Relaxed structures: P41212 TeO2(100) on I4/mmm Ba4As2O(001)

3 cells of TeO2(100) on 4 of Ba4As2O(001), with [001] along [1-10]; the film is strained by +1.4% and −4.4% in the plane and +1.3% along its normal. The learned potential PET-MAD placed the film on the substrate, for up to three pairs of terminations. DFT then relaxed up to 6 Å on each side of the interface, with the rest of the substrate held and the rest of the film rigid, and the same atoms of each slab alone.

The interface (24 As, 48 Ba, 108 O and 48 Te atoms), relaxed in r2SCAN+rVV10:
228
Lattice="5.1361 5.1361 0 -10.2722 10.2722 0 0 0 57.6" pbc="T T F"
Ba 0.001 0.014 6.564
Ba -5.135 5.15 6.564
Ba 0.001 5.15 6.564
Ba -5.135 10.286 6.564
As 2.565 2.566 7.296
As -2.571 7.702 7.296
As 2.565 7.702 7.296
As -2.571 12.838 7.296
O 0.003 0.004 9.128
O -5.133 5.14 9.128
O 0.003 5.14 9.128
O -5.133 10.276 9.128
Ba -0.003 2.574 9.543
Ba -2.571 5.139 9.54
Ba 2.565 5.139 9.54
Ba -5.139 7.71 9.543
Ba -0.003 7.71 9.543
Ba -7.707 10.275 9.54
Ba -2.571 10.275 9.54
Ba -5.139 12.846 9.543
As -2.568 2.568 12.034
As 2.568 2.568 12.034
As -7.704 7.704 12.034
As -2.568 7.704 12.034
Ba 0 0 12.712
Ba -5.136 5.136 12.712
Ba 0 5.136 12.712
Ba -5.136 10.272 12.712
Ba -2.568 2.568 15.294
Ba 2.568 2.568 15.294
Ba -7.704 7.704 15.294
Ba -2.568 7.704 15.294
As 0 0 15.972
As -5.136 5.136 15.972
As 0 5.136 15.972
As -5.136 10.272 15.972
O -2.568 2.568 18.314
Ba 0 2.568 18.314
O 2.568 2.568 18.314
Ba -2.568 5.136 18.314
Ba 2.568 5.136 18.314
O -7.704 7.704 18.314
Ba -5.136 7.704 18.314
O -2.568 7.704 18.314
Ba 0 7.704 18.314
Ba -7.704 10.272 18.314
Ba -2.568 10.272 18.314
Ba -5.136 12.84 18.314
As 0 0 20.655
As -5.136 5.136 20.655
As 0 5.136 20.655
As -5.136 10.272 20.655
Ba -2.568 2.568 21.333
Ba 2.568 2.568 21.333
Ba -7.704 7.704 21.333
Ba -2.568 7.704 21.333
Ba 0 0 23.915
Ba -5.136 5.136 23.915
Ba 0 5.136 23.915
Ba -5.136 10.272 23.915
As -2.568 2.568 24.593
As 2.568 2.568 24.593
As -7.704 7.704 24.593
As -2.568 7.704 24.593
O -0.021 0.085 26.471
O -5.12 5.177 26.518
O -0.008 5.158 26.509
O -5.156 10.199 26.491
Ba -5.236 12.85 26.705
Ba 2.584 5.271 26.93
Ba 0.007 7.755 26.946
Ba -7.747 10.292 26.918
Ba -2.604 10.321 26.861
Ba 0.07 2.629 26.959
Ba -2.546 5.185 26.953
Ba -5.175 7.71 26.998
As 2.682 2.717 29.128
As -3.15 13.008 29.137
As -2.505 7.839 29.254
As -2.674 2.846 29.503
Te -5.446 13.304 30.497
Te 2.843 6.076 31.093
Te -0.858 8.102 31.25
Ba -3.2 10.591 31.236
O -0.641 9.982 31.411
O -5.528 11.632 31.421
Ba -6.864 9.47 31.667
Ba 0.668 3.116 31.88
O 1.21 5.637 31.938
Ba -3.474 5.803 31.869
O -2.365 8.133 32.497
O -1.551 1.843 32.664
O -1.223 5.156 32.81
O -8.296 11.342 32.946
O -3.531 13.408 32.921
O -4.934 8.377 33.043
O 3.178 3.548 33.098
O 0.209 7.622 33.732
O -3.222 10.568 33.735
Te 0.034 5.805 34.039
Te -7.002 12.236 34.02
Te -3.546 8.812 34.246
Te -9.379 9.458 34.178
Te -2.374 2.909 34.264
Te -6.088 6.236 34.45
O -4.208 6.001 34.676
O -0.547 3.038 34.801
O -7.619 9.7 34.991
O 2.375 6.485 35.222
O 2.023 2.651 35.394
O -1.475 6.244 35.399
O -4.968 9.763 35.496
O -1.393 9.891 35.5
O -4.855 13.283 35.457
O -6.404 7.377 35.998
O 0.187 0.559 36.09
O -2.986 3.875 36.101
Te 0.484 2.325 36.526
Te -2.889 5.692 36.544
Te -6.415 9.253 36.589
Te 2.982 5.092 36.729
Te -3.957 11.939 36.728
Te -0.483 8.482 36.774
O 1.129 5.066 37.268
O -2.292 8.295 37.338
O -5.757 11.712 37.318
O 3.519 6.49 37.856
O 0.095 9.914 37.856
O -3.329 13.338 37.856
O -1.53 4.99 37.956
O -4.954 8.415 37.956
O -8.378 11.839 37.956
O 3.472 3.899 38.41
O 0.048 7.323 38.41
O -3.376 10.747 38.41
Te -0.02 5.506 38.962
Te -3.444 8.93 38.962
Te -6.868 12.354 38.962
Te -2.505 2.851 39.184
Te -5.929 6.275 39.184
Te -9.353 9.7 39.184
O -0.672 2.946 39.724
O -4.096 6.37 39.724
O -7.521 9.794 39.724
O 2.075 6.561 40.275
O -1.349 9.985 40.275
O -4.773 13.409 40.275
O 1.964 2.935 40.376
O -1.46 6.359 40.376
O -4.884 9.783 40.376
O 0.382 0.598 40.823
O -3.042 4.022 40.823
O -6.466 7.446 40.823
Te 0.463 2.409 41.384
Te -2.962 5.833 41.384
Te -6.386 9.257 41.384
Te 2.954 5.062 41.607
Te -0.47 8.486 41.607
Te -3.894 11.91 41.607
O 1.114 4.985 42.132
O -2.31 8.409 42.132
O -5.734 11.833 42.132
O 3.519 6.49 42.693
O 0.095 9.914 42.693
O -3.329 13.338 42.693
O -1.53 4.99 42.794
O -4.954 8.415 42.794
O -8.378 11.839 42.794
O 3.472 3.899 43.247
O 0.048 7.323 43.247
O -3.376 10.747 43.247
Te -0.02 5.506 43.799
Te -3.444 8.93 43.799
Te -6.868 12.354 43.799
Te -2.505 2.851 44.021
Te -5.929 6.275 44.021
Te -9.353 9.7 44.021
O -0.672 2.946 44.561
O -4.096 6.37 44.561
O -7.521 9.794 44.561
O 2.075 6.561 45.112
O -1.349 9.985 45.112
O -4.773 13.409 45.112
O 1.964 2.935 45.214
O -1.46 6.359 45.214
O -4.884 9.783 45.214
O 0.382 0.569 45.704
O -3.042 3.993 45.704
O -6.466 7.417 45.704
Te 0.54 2.373 46.315
Te -2.885 5.797 46.315
Te -6.309 9.222 46.315
Te 2.919 5.079 46.403
Te -0.505 8.503 46.403
Te -3.929 11.927 46.403
O 1.175 4.839 47.111
O -2.249 8.263 47.111
O -5.673 11.687 47.111
O 3.384 6.558 47.494
O -0.04 9.982 47.494
O -3.464 13.406 47.494
O -1.474 5.091 47.657
O -4.898 8.515 47.657
O -8.322 11.94 47.657
O 3.724 3.909 48.023
O 0.299 7.334 48.023
O -3.124 10.758 48.023
Te 0.03 5.604 48.758
Te -3.394 9.028 48.758
Te -6.818 12.452 48.758
Te -2.479 2.646 48.974
Te -5.903 6.07 48.974
Te -9.327 9.494 48.974
O -0.542 2.383 49.425
O -3.966 5.807 49.425
O -7.39 9.231 49.425
O 1.925 6.412 49.954
O -1.499 9.836 49.954
O -4.923 13.26 49.954
O 2.064 3.162 50.109
O -1.36 6.586 50.109
O -4.784 10.01 50.109
O -2.303 3.967 50.814
O -5.727 7.391 50.814
O -9.151 10.815 50.814
Te 0.609 2.333 50.952
Te -2.815 5.757 50.952
Te -6.239 9.181 50.952

The strained slab of P41212 TeO2(100) alone (96 O and 48 Te atoms), relaxed in r2SCAN+rVV10:
144
Lattice="5.1361 5.1361 0 -10.2722 10.2722 0 0 0 32" pbc="T T F"
Te 2.79 5.253 6.587
Te -0.634 8.677 6.588
Te -4.057 12.101 6.587
O 0.973 5.583 6.765
O -2.451 9.007 6.765
O -5.875 12.431 6.765
O -1.617 1.652 7.318
O -5.041 5.076 7.318
O -8.464 8.5 7.319
O -1.677 5.026 7.629
O -5.102 8.45 7.63
O -8.527 11.874 7.628
O 3.082 4.168 8.129
O -0.341 7.592 8.13
O -3.765 11.016 8.129
Te -0.268 5.646 8.605
Te -3.692 9.07 8.606
Te -7.117 12.494 8.604
Te -2.49 3.078 8.777
Te -5.915 6.502 8.777
Te -9.338 9.926 8.777
O -0.735 3.273 9.452
O -4.16 6.697 9.452
O -7.583 10.12 9.453
O 2.154 6.712 9.862
O -1.271 10.135 9.862
O -4.694 13.56 9.862
O 1.906 3.019 10.054
O -1.518 6.444 10.055
O -4.942 9.867 10.056
O 0.23 0.778 10.411
O -3.194 4.202 10.411
O -6.619 7.626 10.412
Te 0.419 2.529 11.108
Te -3.005 5.953 11.108
Te -6.429 9.377 11.109
Te 2.857 5.261 11.19
Te -0.567 8.685 11.19
Te -3.991 12.109 11.191
O 1.037 5.111 11.754
O -2.387 8.535 11.754
O -5.811 11.958 11.754
O 3.447 6.626 12.346
O 0.023 10.05 12.346
O -3.401 13.474 12.346
O -1.601 5.127 12.447
O -5.025 8.551 12.447
O -8.45 11.975 12.447
O 3.401 4.035 12.9
O -0.023 7.459 12.9
O -3.448 10.883 12.9
Te -0.092 5.642 13.452
Te -3.516 9.066 13.452
Te -6.94 12.49 13.452
Te -2.577 2.987 13.674
Te -6.001 6.411 13.674
Te -9.425 9.835 13.674
O -0.744 3.082 14.214
O -4.168 6.506 14.214
O -7.592 9.93 14.214
O 2.004 6.697 14.765
O -1.421 10.121 14.765
O -4.845 13.545 14.765
O 1.892 3.071 14.866
O -1.532 6.495 14.866
O -4.956 9.919 14.866
O 0.31 0.734 15.313
O -3.114 4.158 15.313
O -6.538 7.582 15.313
Te 0.391 2.545 15.874
Te -3.033 5.969 15.874
Te -6.457 9.393 15.874
Te 2.882 5.198 16.097
Te -0.542 8.622 16.097
Te -3.966 12.046 16.097
O 1.042 5.121 16.622
O -2.382 8.545 16.622
O -5.806 11.969 16.622
O 3.447 6.626 17.183
O 0.023 10.05 17.183
O -3.401 13.474 17.183
O -1.601 5.127 17.284
O -5.025 8.551 17.284
O -8.45 11.975 17.284
O 3.401 4.035 17.737
O -0.023 7.459 17.737
O -3.448 10.883 17.737
Te -0.092 5.642 18.289
Te -3.516 9.066 18.289
Te -6.94 12.49 18.289
Te -2.577 2.987 18.512
Te -6.001 6.411 18.512
Te -9.425 9.835 18.512
O -0.744 3.082 19.051
O -4.168 6.506 19.051
O -7.592 9.93 19.051
O 2.004 6.697 19.602
O -1.421 10.121 19.602
O -4.845 13.545 19.602
O 1.892 3.071 19.704
O -1.532 6.495 19.704
O -4.956 9.919 19.704
O 0.31 0.705 20.194
O -3.114 4.129 20.194
O -6.538 7.553 20.194
Te 0.468 2.509 20.805
Te -2.956 5.933 20.805
Te -6.38 9.357 20.805
Te 2.847 5.215 20.893
Te -0.577 8.639 20.893
Te -4.001 12.063 20.893
O 1.103 4.975 21.602
O -2.321 8.399 21.602
O -5.745 11.823 21.602
O 3.312 6.694 21.984
O -0.112 10.118 21.984
O -3.536 13.542 21.984
O -1.545 5.227 22.148
O -4.97 8.652 22.148
O -8.394 12.076 22.148
O 3.652 4.045 22.513
O 0.228 7.47 22.513
O -3.196 10.894 22.513
Te -0.042 5.74 23.248
Te -3.466 9.164 23.248
Te -6.89 12.588 23.248
Te -2.551 2.782 23.464
Te -5.975 6.206 23.464
Te -9.399 9.63 23.464
O -0.614 2.519 23.915
O -4.038 5.943 23.915
O -7.462 9.367 23.915
O 1.853 6.548 24.444
O -1.571 9.972 24.444
O -4.995 13.396 24.444
O 1.992 3.298 24.599
O -1.432 6.722 24.599
O -4.856 10.146 24.599
O -2.374 4.103 25.305
O -5.798 7.527 25.305
O -9.222 10.951 25.305
Te 0.537 2.469 25.442
Te -2.887 5.893 25.442
Te -6.311 9.317 25.442
